Relaxed structures from a DFT study of the coincidence interface of Ir(111) with Al-terminated α-Al2O3(0001)

They can include metastable forms and reference structures, such as a clean host or a free molecule. Learned potentials proposed many of the starting structures, and made any amorphous part.

A slab (Al32Ir49O48), relaxed in r2SCAN with the first 129 atoms held:
129
Lattice="8.1561 4.7089 0 -8.1561 4.7089 0 0 0 29.6999" pbc="T T F"
Ir -0.007 1.565 6.615
Ir -1.36 3.917 6.616
Ir 2.722 1.571 6.613
Ir -4.079 3.918 6.613
Ir 1.363 3.926 6.616
Ir 4.078 3.923 6.617
Ir 6.795 3.923 6.617
Ir -2.72 6.285 6.615
Ir -0.006 6.28 6.616
Ir 2.724 6.273 6.615
Ir 5.436 6.277 6.617
Ir 1.354 8.634 6.613
Ir -1.35 0.786 8.792
Ir -5.445 3.143 8.785
Ir -2.722 3.139 8.8
Ir 0.005 3.15 8.791
Ir 2.718 3.135 8.8
Ir -6.79 5.496 8.785
Ir -4.08 5.485 8.785
Ir -1.353 5.481 8.791
Ir 1.345 5.492 8.791
Ir 4.069 5.5 8.792
Ir -2.722 7.837 8.792
Ir 0.001 7.848 8.8
Ir 0.005 0.005 10.996
Ir -1.36 2.345 10.976
Ir 1.353 2.35 10.972
Ir -5.438 4.708 10.979
Ir -2.719 4.714 10.972
Ir -0.001 4.708 11.022
Ir 2.725 4.712 10.976
Ir 5.436 4.708 10.962
Ir -4.076 7.054 10.996
Ir -1.367 7.066 10.976
Ir 1.364 7.059 10.972
Ir 4.069 7.064 10.996
Ir 0.013 1.582 13.185
Ir -2.731 1.696 13.152
Ir 3.972 3.849 13.152
Ir -6.781 3.936 13.204
Ir -4.099 3.93 13.204
Ir -1.342 3.927 13.208
Ir 1.345 3.937 13.208
Ir -5.435 6.256 13.204
Ir -2.715 6.258 13.185
Ir -0.006 6.259 13.208
Ir 2.699 6.283 13.185
Ir -1.244 8.578 13.152
Ir 5.436 4.708 14.946
Al -4.118 2.404 15.627
Al -8.093 4.716 15.627
Al -4.104 7.003 15.627
Al -0.001 4.708 15.653
O 2.63 1.566 16.249
O -1.435 3.906 16.232
O 1.41 3.866 16.232
O -4.037 4.001 16.249
O 0.022 6.351 16.232
O 1.405 8.557 16.249
O 0.014 1.619 16.251
O -2.684 6.239 16.251
O 2.667 6.265 16.251
O 4.189 3.943 16.382
O 6.723 4.01 16.382
O 5.398 6.17 16.382
Al -5.438 4.708 17.144
Al -1.33 2.372 17.168
Al 2.687 4.725 17.168
Al -1.36 7.026 17.168
Al 1.362 2.353 17.389
Al -2.721 4.705 17.389
Al 1.357 7.065 17.389
Al 5.436 4.708 17.76
O -2.619 3.077 18.404
O -0.081 3.076 18.413
O -5.452 3.247 18.416
O 2.72 3.256 18.404
O -6.696 5.45 18.416
O -4.167 5.426 18.416
O 1.452 5.454 18.413
O -1.374 5.593 18.413
O -0.104 7.79 18.404
O -1.349 0.91 18.491
O 3.962 5.439 18.491
O -2.616 7.774 18.491
Al -4.089 2.387 19.301
Al -8.123 4.699 19.301
Al -0.001 4.708 19.269
Al -4.103 7.037 19.301
Al -5.438 4.708 19.723
Al -1.35 2.359 19.757
Al 2.708 4.714 19.757
Al -1.361 7.05 19.757
O 0.004 1.468 20.639
O -2.806 1.627 20.635
O -4.084 3.821 20.62
O 4.069 3.819 20.635
O -6.884 3.978 20.62
O -1.269 3.975 20.619
O 1.268 3.975 20.619
O -0.001 6.172 20.619
O -5.347 6.324 20.62
O -2.809 6.323 20.639
O 2.802 6.332 20.639
O -1.266 8.677 20.635
Al 1.359 2.352 21.633
Al -2.721 4.708 21.633
Al 5.436 4.708 21.645
Al 1.359 7.063 21.633
Al -0.001 0.001 21.899
Al -0.001 4.708 21.884
Al -4.076 7.061 21.899
Al 4.075 7.06 21.899
O 1.292 0.868 22.792
O 2.677 3.035 22.787
O -2.788 3.224 22.787
O 0.106 3.157 22.784
O 5.369 3.222 22.797
O -1.397 5.39 22.784
O 6.757 5.392 22.797
O -3.973 5.508 22.792
O 4.184 5.509 22.797
O 1.288 5.576 22.784
O 2.678 7.747 22.792
O 0.108 7.863 22.787
Al -1.36 2.355 22.964
Al -5.438 4.708 22.973
Al 2.716 4.707 22.964
Al -1.359 7.061 22.964

A slab (Al32Ir48O48), relaxed in r2SCAN with the first 128 atoms held:
128
Lattice="8.1561 4.7089 0 -8.1561 4.7089 0 0 0 29.6999" pbc="T T F"
Ir -0.001 1.571 7.176
Ir -6.796 3.924 7.176
Ir -2.718 1.57 7.176
Ir 2.718 1.569 7.176
Ir -4.079 3.925 7.176
Ir -1.36 3.923 7.176
Ir 1.36 3.924 7.176
Ir 4.078 3.925 7.176
Ir 6.796 3.923 7.176
Ir -2.718 6.278 7.176
Ir -0.001 6.279 7.176
Ir 2.718 6.278 7.176
Ir -1.357 0.784 9.358
Ir 1.357 0.783 9.358
Ir -5.435 3.138 9.358
Ir -2.721 3.137 9.358
Ir -0.001 3.142 9.358
Ir 2.721 3.138 9.358
Ir 5.435 3.137 9.358
Ir -4.079 5.497 9.358
Ir -1.357 5.493 9.358
Ir 1.357 5.492 9.358
Ir 4.077 5.497 9.358
Ir -0.001 7.851 9.358
Ir -1.359 2.354 11.53
Ir 1.359 2.354 11.523
Ir -5.438 4.709 11.53
Ir -2.719 4.709 11.523
Ir 2.719 4.709 11.53
Ir 5.437 4.709 11.523
Ir -1.359 7.063 11.53
Ir 1.359 7.063 11.523
Ir 0 0 11.563
Ir -4.078 2.354 11.563
Ir 4.078 2.354 11.563
Ir 0 4.709 11.563
Ir 2.666 1.541 13.746
Ir 0.002 1.63 13.746
Ir -1.412 3.896 13.746
Ir 1.41 3.893 13.746
Ir 6.744 3.896 13.746
Ir -4.076 3.984 13.746
Ir 4.08 3.984 13.746
Ir -2.668 6.247 13.746
Ir 5.488 6.247 13.746
Ir 0.002 6.339 13.746
Ir 2.666 6.25 13.746
Ir 1.41 8.601 13.746
Al 0 0 15.8
Al -4.078 2.354 15.8
Al 4.078 2.354 15.8
Al 0 4.709 15.8
O 2.628 1.56 16.309
O 0.037 1.653 16.309
O 1.413 3.85 16.309
O -1.451 3.915 16.309
O 6.706 3.915 16.309
O -4.041 4.008 16.309
O 4.115 4.008 16.309
O -2.665 6.204 16.309
O 5.491 6.204 16.309
O 2.628 6.269 16.309
O 0.037 6.362 16.309
O 1.413 8.559 16.309
Al -1.359 2.354 17.21
Al -5.438 4.709 17.21
Al 2.719 4.709 17.21
Al -1.359 7.063 17.21
Al 1.359 2.354 17.48
Al -2.719 4.709 17.48
Al 5.437 4.709 17.48
Al 1.359 7.063 17.48
O -1.364 0.892 18.461
O -2.624 3.089 18.461
O -0.091 3.082 18.461
O -5.442 3.247 18.461
O 2.714 3.247 18.461
O -6.702 5.444 18.461
O -4.169 5.436 18.461
O 1.454 5.444 18.461
O 3.987 5.436 18.461
O -1.364 5.601 18.461
O -2.624 7.798 18.461
O -0.091 7.791 18.461
Al 0 0 19.333
Al -4.078 2.354 19.333
Al 4.078 2.354 19.333
Al 0 4.709 19.333
Al -1.359 2.354 19.78
Al -5.438 4.709 19.78
Al 2.719 4.709 19.78
Al -1.359 7.063 19.78
O -0.003 1.466 20.661
O -2.807 1.624 20.661
O -4.081 3.821 20.661
O 4.075 3.821 20.661
O -6.885 3.979 20.661
O -1.268 3.973 20.661
O 1.271 3.979 20.661
O -0.003 6.175 20.661
O -5.346 6.327 20.661
O -2.807 6.333 20.661
O 2.81 6.327 20.661
O -1.268 8.682 20.661
Al 1.359 2.354 21.665
Al -2.719 4.709 21.665
Al 5.437 4.709 21.665
Al 1.359 7.063 21.665
Al 0 0 21.93
Al -4.078 2.354 21.93
Al 4.078 2.354 21.93
Al 0 4.709 21.93
O 1.291 0.87 22.822
O 2.679 3.038 22.822
O -2.787 3.224 22.822
O 0.107 3.156 22.822
O 5.369 3.224 22.822
O -1.399 5.392 22.822
O 6.757 5.392 22.822
O -3.971 5.51 22.822
O 4.186 5.51 22.822
O 1.291 5.579 22.822
O 2.679 7.747 22.822
O 0.107 7.865 22.822
Al -1.359 2.354 22.999
Al -5.438 4.709 22.999
Al 2.719 4.709 22.999
Al -1.359 7.063 22.999

A slab (Al32Ir48O48), relaxed in r2SCAN with the first 128 atoms held:
128
Lattice="8.1561 4.7089 0 -8.1561 4.7089 0 0 0 29.6999" pbc="T T F"
Ir -1.355 0.783 7.408
Ir -2.721 3.138 7.408
Ir 1.357 0.784 7.408
Ir -5.433 3.137 7.408
Ir 0.002 3.143 7.408
Ir 2.723 3.137 7.408
Ir 5.436 3.138 7.408
Ir -4.076 5.497 7.408
Ir -1.355 5.492 7.408
Ir 1.357 5.493 7.408
Ir 4.08 5.497 7.408
Ir 0.002 7.852 7.408
Ir 0.001 0 9.58
Ir -4.077 2.355 9.58
Ir -1.358 2.355 9.596
Ir 1.361 2.355 9.595
Ir 4.079 2.355 9.58
Ir -5.436 4.709 9.596
Ir -2.717 4.709 9.595
Ir 0.001 4.709 9.58
Ir 2.72 4.709 9.596
Ir 5.439 4.709 9.595
Ir -1.358 7.063 9.596
Ir 1.361 7.063 9.595
Ir 0.003 1.555 11.77
Ir 2.732 1.579 11.77
Ir -4.075 3.909 11.77
Ir -1.346 3.933 11.77
Ir 1.347 3.93 11.77
Ir 4.081 3.909 11.77
Ir 6.81 3.933 11.77
Ir -2.731 6.285 11.77
Ir 0.003 6.264 11.77
Ir 2.732 6.288 11.77
Ir 5.425 6.285 11.77
Ir 1.347 8.639 11.77
Ir -1.388 0.805 13.974
Ir -0.001 3.104 13.974
Ir -5.466 3.159 13.974
Ir -2.685 3.155 13.974
Ir 2.69 3.159 13.974
Ir -6.763 5.51 13.974
Ir -4.079 5.458 13.974
Ir -1.388 5.514 13.974
Ir 1.393 5.51 13.974
Ir 4.077 5.458 13.974
Ir -0.001 7.813 13.974
Ir -2.685 7.864 13.974
Al 0.001 0 16.071
Al -4.077 2.355 16.071
Al 4.079 2.355 16.071
Al 0.001 4.709 16.071
O -1.413 0.86 16.564
O -2.625 3.149 16.564
O -0.036 3.054 16.564
O -5.491 3.214 16.564
O 2.665 3.214 16.564
O -4.114 5.409 16.564
O 4.042 5.409 16.564
O -6.703 5.504 16.564
O 1.453 5.504 16.564
O -1.413 5.569 16.564
O -0.036 7.763 16.564
O -2.625 7.858 16.564
Al 1.361 2.355 17.464
Al -2.717 4.709 17.464
Al 5.439 4.709 17.464
Al 1.361 7.063 17.464
Al -1.358 2.355 17.734
Al -5.436 4.709 17.734
Al 2.72 4.709 17.734
Al -1.358 7.063 17.734
O 0.092 1.627 18.716
O 2.625 1.62 18.716
O 1.365 3.817 18.716
O -3.986 3.981 18.716
O -1.453 3.974 18.716
O 4.17 3.981 18.716
O 6.703 3.974 18.716
O -2.713 6.171 18.716
O 5.443 6.171 18.716
O 0.092 6.336 18.716
O 2.625 6.329 18.716
O 1.365 8.526 18.716
Al 0.001 0 19.588
Al -4.077 2.355 19.588
Al 4.079 2.355 19.588
Al 0.001 4.709 19.588
Al 1.361 2.355 20.035
Al -2.717 4.709 20.035
Al 5.439 4.709 20.035
Al 1.361 7.063 20.035
O 1.27 0.736 20.917
O -2.808 3.091 20.917
O 2.808 3.085 20.917
O 5.348 3.091 20.917
O 0.005 3.243 20.917
O -1.27 5.439 20.917
O 1.27 5.445 20.917
O 6.886 5.439 20.917
O -4.073 5.597 20.917
O 4.083 5.597 20.917
O 2.808 7.794 20.917
O 0.005 7.951 20.917
Al -1.358 2.355 21.921
Al -5.436 4.709 21.921
Al 2.72 4.709 21.921
Al -1.358 7.063 21.921
Al 0.001 0 22.185
Al -4.077 2.355 22.185
Al 4.079 2.355 22.185
Al 0.001 4.709 22.185
O -0.106 1.553 23.078
O -2.678 1.671 23.078
O -1.29 3.839 23.078
O -4.184 3.908 23.078
O 3.972 3.908 23.078
O -6.756 4.026 23.078
O 1.4 4.026 23.078
O -5.368 6.194 23.078
O 2.788 6.194 23.078
O -0.106 6.262 23.078
O -2.678 6.38 23.078
O -1.29 8.548 23.078
Al 1.361 2.355 23.253
Al -2.717 4.709 23.253
Al 5.439 4.709 23.253
Al 1.361 7.063 23.253

A slab (Al32Ir72O48), relaxed in r2SCAN with the first 152 atoms held:
152
Lattice="8.1561 4.7089 0 -8.1561 4.7089 0 0 0 30.2611" pbc="T T F"
Ir -1.36 0.786 5.012
Ir -2.722 3.14 5.012
Ir 1.356 0.785 5.012
Ir -5.438 3.14 5.012
Ir -0.003 3.143 5.012
Ir 2.718 3.14 5.012
Ir 5.434 3.14 5.012
Ir -4.081 5.497 5.012
Ir -1.36 5.495 5.012
Ir 1.356 5.494 5.012
Ir 4.075 5.497 5.012
Ir -0.003 7.851 5.012
Ir -0.002 0.002 7.188
Ir -4.081 2.356 7.188
Ir -1.362 2.356 7.184
Ir 1.357 2.356 7.183
Ir 4.076 2.356 7.188
Ir -5.44 4.711 7.184
Ir -2.721 4.711 7.183
Ir -0.002 4.711 7.188
Ir 2.716 4.711 7.184
Ir 5.435 4.711 7.183
Ir -1.362 7.065 7.184
Ir 1.357 7.065 7.183
Ir -2.721 1.571 9.392
Ir -0.003 1.572 9.392
Ir 2.716 1.571 9.392
Ir -6.799 3.926 9.392
Ir -4.081 3.926 9.392
Ir -1.362 3.925 9.392
Ir 1.357 3.926 9.392
Ir 4.075 3.926 9.392
Ir 6.794 3.925 9.392
Ir -2.721 6.28 9.392
Ir -0.003 6.28 9.392
Ir 2.716 6.28 9.392
Ir -1.361 0.786 11.628
Ir 1.356 0.785 11.628
Ir -5.439 3.141 11.628
Ir -2.722 3.14 11.628
Ir -0.003 3.142 11.628
Ir 2.718 3.141 11.628
Ir 5.434 3.14 11.628
Ir -4.081 5.497 11.628
Ir -1.361 5.495 11.628
Ir 1.356 5.494 11.628
Ir 4.075 5.497 11.628
Ir -0.003 7.851 11.628
Ir -0.002 0.002 13.847
Ir -4.081 2.356 13.847
Ir -1.362 2.356 13.816
Ir 1.357 2.356 13.808
Ir 4.076 2.356 13.847
Ir -5.44 4.711 13.816
Ir -2.721 4.711 13.808
Ir -0.002 4.711 13.847
Ir 2.716 4.711 13.816
Ir 5.435 4.711 13.808
Ir -1.362 7.065 13.816
Ir 1.357 7.065 13.808
Ir 2.661 1.541 16.027
Ir -0.001 1.634 16.027
Ir -1.417 3.896 16.027
Ir 1.411 3.893 16.027
Ir 6.739 3.896 16.027
Ir -4.079 3.989 16.027
Ir 4.077 3.989 16.027
Ir -2.667 6.247 16.027
Ir 5.489 6.247 16.027
Ir -0.001 6.343 16.027
Ir 2.661 6.25 16.027
Ir 1.411 8.602 16.027
Al -0.002 0.002 18.065
Al -4.081 2.356 18.065
Al 4.076 2.356 18.065
Al -0.002 4.711 18.065
O 2.625 1.562 18.575
O 0.035 1.655 18.575
O -1.453 3.916 18.575
O 1.411 3.851 18.575
O 6.703 3.916 18.575
O -4.043 4.01 18.575
O 4.113 4.01 18.575
O -2.667 6.206 18.575
O 5.489 6.206 18.575
O 2.625 6.271 18.575
O 0.035 6.364 18.575
O 1.411 8.56 18.575
Al -1.362 2.356 19.476
Al -5.44 4.711 19.476
Al 2.716 4.711 19.476
Al -1.362 7.065 19.476
Al 1.357 2.356 19.746
Al -2.721 4.711 19.746
Al 5.435 4.711 19.746
Al 1.357 7.065 19.746
O -1.366 0.894 20.727
O -2.626 3.091 20.727
O -0.093 3.084 20.727
O -5.444 3.248 20.727
O 2.712 3.248 20.727
O -6.704 5.445 20.727
O -4.171 5.438 20.727
O 1.452 5.445 20.727
O 3.985 5.438 20.727
O -1.366 5.603 20.727
O -2.626 7.8 20.727
O -0.093 7.792 20.727
Al -0.002 0.002 21.598
Al -4.081 2.356 21.598
Al 4.076 2.356 21.598
Al -0.002 4.711 21.598
Al -1.362 2.356 22.046
Al -5.44 4.711 22.046
Al 2.716 4.711 22.046
Al -1.362 7.065 22.046
O -0.006 1.468 22.928
O -2.809 1.626 22.928
O 2.807 1.62 22.928
O -4.084 3.822 22.928
O 4.072 3.822 22.928
O -6.887 3.98 22.928
O -1.271 3.974 22.928
O 1.269 3.98 22.928
O 6.885 3.974 22.928
O -0.006 6.177 22.928
O -2.809 6.335 22.928
O 2.807 6.329 22.928
Al 1.357 2.356 23.932
Al -2.721 4.711 23.932
Al 5.435 4.711 23.932
Al 1.357 7.065 23.932
Al -0.002 0.002 24.196
Al -4.081 2.356 24.196
Al 4.076 2.356 24.196
Al -0.002 4.711 24.196
O 1.289 0.871 25.089
O 2.677 3.04 25.089
O -2.789 3.226 25.089
O 0.105 3.158 25.089
O 5.367 3.226 25.089
O -1.401 5.394 25.089
O 6.755 5.394 25.089
O -3.973 5.512 25.089
O 4.183 5.512 25.089
O 1.289 5.58 25.089
O 2.677 7.749 25.089
O 0.105 7.866 25.089
Al -1.362 2.356 25.264
Al -5.44 4.711 25.264
Al 2.716 4.711 25.264
Al -1.362 7.065 25.264

A slab (Al32Ir72O48), relaxed in r2SCAN with the first 152 atoms held:
152
Lattice="8.1561 4.7089 0 -8.1561 4.7089 0 0 0 30.284" pbc="T T F"
Ir -4.079 2.356 5.007
Ir -5.439 4.711 5.01
Ir -0.001 0.002 5.007
Ir -1.361 2.356 5.01
Ir 1.358 2.356 5.01
Ir 4.077 2.356 5.007
Ir -2.72 4.711 5.01
Ir -0.001 4.711 5.007
Ir 2.717 4.711 5.01
Ir 5.436 4.711 5.01
Ir -1.361 7.065 5.01
Ir 1.358 7.065 5.01
Ir -2.72 1.571 7.182
Ir -0.001 1.571 7.182
Ir 2.718 1.572 7.182
Ir -6.798 3.926 7.182
Ir -4.079 3.926 7.182
Ir -1.36 3.926 7.182
Ir 1.358 3.926 7.182
Ir 4.077 3.926 7.182
Ir 6.796 3.926 7.182
Ir -2.72 6.28 7.182
Ir -0.001 6.28 7.182
Ir 2.718 6.28 7.182
Ir -1.36 0.786 9.389
Ir 1.358 0.786 9.389
Ir -5.438 3.141 9.389
Ir -2.72 3.141 9.389
Ir -0.001 3.142 9.389
Ir 2.718 3.141 9.389
Ir 5.436 3.141 9.389
Ir -4.079 5.496 9.389
Ir -1.36 5.495 9.389
Ir 1.358 5.495 9.389
Ir 4.077 5.496 9.389
Ir -0.001 7.85 9.389
Ir -0.001 0.002 11.616
Ir -4.079 2.356 11.616
Ir -1.361 2.356 11.63
Ir 1.358 2.356 11.628
Ir 4.077 2.356 11.616
Ir -5.439 4.711 11.63
Ir -2.72 4.711 11.628
Ir -0.001 4.711 11.616
Ir 2.717 4.711 11.63
Ir 5.436 4.711 11.628
Ir -1.361 7.065 11.63
Ir 1.358 7.065 11.628
Ir 0.001 1.557 13.821
Ir 2.729 1.58 13.821
Ir -4.077 3.911 13.821
Ir -1.349 3.935 13.821
Ir 1.344 3.931 13.821
Ir 4.079 3.911 13.821
Ir 6.807 3.935 13.821
Ir -2.734 6.286 13.821
Ir 0.001 6.266 13.821
Ir 2.729 6.289 13.821
Ir 5.423 6.286 13.821
Ir 1.344 8.64 13.821
Ir -1.389 0.806 16.02
Ir 1.389 0.801 16.02
Ir -0.004 3.106 16.02
Ir -5.467 3.161 16.02
Ir -2.689 3.156 16.02
Ir 2.689 3.161 16.02
Ir 5.467 3.156 16.02
Ir -4.082 5.461 16.02
Ir -1.389 5.515 16.02
Ir 1.389 5.51 16.02
Ir 4.074 5.461 16.02
Ir -0.004 7.815 16.02
Al -0.001 0.002 18.106
Al -4.079 2.356 18.106
Al 4.077 2.356 18.106
Al -0.001 4.711 18.106
O -1.416 0.862 18.601
O -0.039 3.056 18.601
O -5.494 3.216 18.601
O -2.627 3.151 18.601
O 2.662 3.216 18.601
O -4.117 5.41 18.601
O 4.039 5.41 18.601
O -6.705 5.506 18.601
O 1.451 5.506 18.601
O -1.416 5.571 18.601
O -0.039 7.764 18.601
O -2.627 7.86 18.601
Al 1.358 2.356 19.501
Al -2.72 4.711 19.501
Al 5.436 4.711 19.501
Al 1.358 7.065 19.501
Al -1.361 2.356 19.772
Al -5.439 4.711 19.772
Al 2.717 4.711 19.772
Al -1.361 7.065 19.772
O 0.09 1.628 20.754
O 2.623 1.621 20.754
O 1.362 3.819 20.754
O -3.989 3.983 20.754
O -1.456 3.976 20.754
O 4.168 3.983 20.754
O 6.701 3.976 20.754
O -2.716 6.173 20.754
O 5.44 6.173 20.754
O 0.09 6.337 20.754
O 2.623 6.33 20.754
O 1.362 8.528 20.754
Al -0.001 0.002 21.625
Al -4.079 2.356 21.625
Al 4.077 2.356 21.625
Al -0.001 4.711 21.625
Al 1.358 2.356 22.072
Al -2.72 4.711 22.072
Al 5.436 4.711 22.072
Al 1.358 7.065 22.072
O 1.267 0.738 22.954
O -2.811 3.092 22.954
O 2.805 3.086 22.954
O 5.345 3.092 22.954
O 0.002 3.244 22.954
O -1.273 5.441 22.954
O 1.267 5.447 22.954
O 6.883 5.441 22.954
O -4.076 5.599 22.954
O 4.08 5.599 22.954
O 2.805 7.795 22.954
O 0.002 7.953 22.954
Al -1.361 2.356 23.959
Al -5.439 4.711 23.959
Al 2.717 4.711 23.959
Al -1.361 7.065 23.959
Al -0.001 0.002 24.223
Al -4.079 2.356 24.223
Al 4.077 2.356 24.223
Al -0.001 4.711 24.223
O -0.109 1.555 25.115
O -2.681 1.673 25.115
O -1.293 3.841 25.115
O -4.187 3.909 25.115
O 3.969 3.909 25.115
O -6.759 4.027 25.115
O 1.397 4.027 25.115
O -5.371 6.195 25.115
O 2.786 6.195 25.115
O -0.109 6.264 25.115
O -2.681 6.382 25.115
O -1.293 8.55 25.115
Al 1.358 2.356 25.29
Al -2.72 4.711 25.29
Al 5.436 4.711 25.29
Al 1.358 7.065 25.29

A slab (Al32Ir72O48), relaxed in r2SCAN with the first 2 atoms held:
152
Lattice="8.1561 4.7089 0 -8.1561 4.7089 0 0 0 41.2231" pbc="T T F"
O -4.084 3.823 11.362
Ir 0 0 25.885
Al 0 0 6.825
Al -4.078 2.355 6.825
Al 4.078 2.355 6.825
Al 0 4.709 6.825
O 2.61 1.554 6.994
O 0.04 1.672 6.994
O 1.428 3.839 6.994
O -1.468 3.908 6.994
O 6.688 3.908 6.994
O -4.038 4.026 6.994
O 4.118 4.026 6.994
O -2.651 6.193 6.994
O 5.506 6.193 6.994
O 2.61 6.263 6.994
O 0.04 6.381 6.994
O 1.428 8.548 6.994
Al -1.359 2.355 7.881
Al -5.437 4.709 7.881
Al 2.719 4.709 7.881
Al -1.359 7.064 7.881
Al 1.359 2.355 8.153
Al -2.719 4.709 8.153
Al 5.437 4.709 8.153
Al 1.359 7.064 8.153
O -1.354 0.887 9.155
O -2.633 3.084 9.155
O -0.091 3.094 9.155
O -5.432 3.241 9.155
O 2.724 3.241 9.155
O -6.712 5.438 9.155
O -4.169 5.448 9.155
O 1.445 5.438 9.155
O 3.987 5.448 9.155
O -1.354 5.596 9.155
O -2.633 7.793 9.155
O -0.091 7.803 9.155
Al 0 0 10.053
Al -4.078 2.355 10.053
Al 4.078 2.355 10.053
Al 0 4.709 10.053
Al -1.359 2.355 10.464
Al -5.437 4.709 10.464
Al 2.719 4.709 10.464
Al -1.359 7.064 10.464
O -0.006 1.468 11.362
O -2.804 1.626 11.362
O 4.072 3.823 11.362
O -6.882 3.98 11.362
O -1.269 3.97 11.362
O 1.274 3.98 11.362
O -0.006 6.177 11.362
O -5.347 6.325 11.362
O -2.804 6.335 11.362
O 2.81 6.325 11.362
O -1.269 8.679 11.362
Al 1.359 2.355 12.365
Al -2.719 4.709 12.365
Al 5.437 4.709 12.365
Al 1.359 7.064 12.365
Al 0 0 12.636
Al -4.078 2.355 12.636
Al 4.078 2.355 12.636
Al 0 4.709 12.636
O 1.291 0.871 13.523
O 2.678 3.038 13.523
O -2.787 3.226 13.523
O 0.108 3.156 13.523
O 5.369 3.226 13.523
O -1.4 5.392 13.523
O 6.756 5.392 13.523
O -3.97 5.51 13.523
O 4.187 5.51 13.523
O 1.291 5.58 13.523
O 2.678 7.747 13.523
O 0.108 7.865 13.523
Al -1.359 2.355 13.692
Al -5.437 4.709 13.692
Al 2.719 4.709 13.692
Al -1.359 7.064 13.692
Ir -1.359 0.785 23.712
Ir 1.359 0.785 23.712
Ir -5.437 3.14 23.712
Ir -2.719 3.14 23.712
Ir 0 3.14 23.712
Ir 2.719 3.14 23.712
Ir 5.437 3.14 23.712
Ir -4.078 5.494 23.712
Ir -1.359 5.494 23.712
Ir 1.359 5.494 23.712
Ir 4.078 5.494 23.712
Ir 0 7.849 23.712
Ir -4.078 2.355 25.885
Ir -1.359 2.355 25.885
Ir 1.359 2.355 25.885
Ir 4.078 2.355 25.885
Ir -5.437 4.709 25.885
Ir -2.719 4.709 25.885
Ir 0 4.709 25.885
Ir 2.719 4.709 25.885
Ir 5.437 4.709 25.885
Ir -1.359 7.064 25.885
Ir 1.359 7.064 25.885
Ir -2.719 1.57 28.093
Ir 0 1.57 28.093
Ir 2.719 1.57 28.093
Ir -6.797 3.924 28.093
Ir -4.078 3.925 28.093
Ir -1.359 3.924 28.093
Ir 1.359 3.924 28.093
Ir 4.078 3.925 28.093
Ir 6.797 3.924 28.093
Ir -2.719 6.279 28.093
Ir 0 6.279 28.093
Ir 2.719 6.279 28.093
Ir -1.359 0.785 30.326
Ir 1.359 0.785 30.326
Ir -5.437 3.14 30.326
Ir -2.719 3.14 30.326
Ir 0 3.14 30.326
Ir 2.719 3.14 30.326
Ir 5.437 3.14 30.326
Ir -4.078 5.494 30.326
Ir -1.359 5.494 30.326
Ir 1.359 5.494 30.326
Ir 4.078 5.494 30.326
Ir 0 7.849 30.326
Ir 0 0 32.533
Ir -4.078 2.355 32.533
Ir -1.359 2.355 32.533
Ir 1.359 2.355 32.533
Ir 4.078 2.355 32.533
Ir -5.437 4.709 32.533
Ir -2.719 4.709 32.533
Ir 0 4.709 32.533
Ir 2.719 4.709 32.533
Ir 5.437 4.709 32.533
Ir -1.359 7.064 32.533
Ir 1.359 7.064 32.533
Ir -2.719 1.57 34.706
Ir 0 1.57 34.706
Ir 2.719 1.57 34.706
Ir -6.797 3.924 34.706
Ir -4.078 3.925 34.706
Ir -1.359 3.924 34.706
Ir 1.359 3.924 34.706
Ir 4.078 3.925 34.706
Ir 6.797 3.924 34.706
Ir -2.719 6.279 34.706
Ir 0 6.279 34.706
Ir 2.719 6.279 34.706
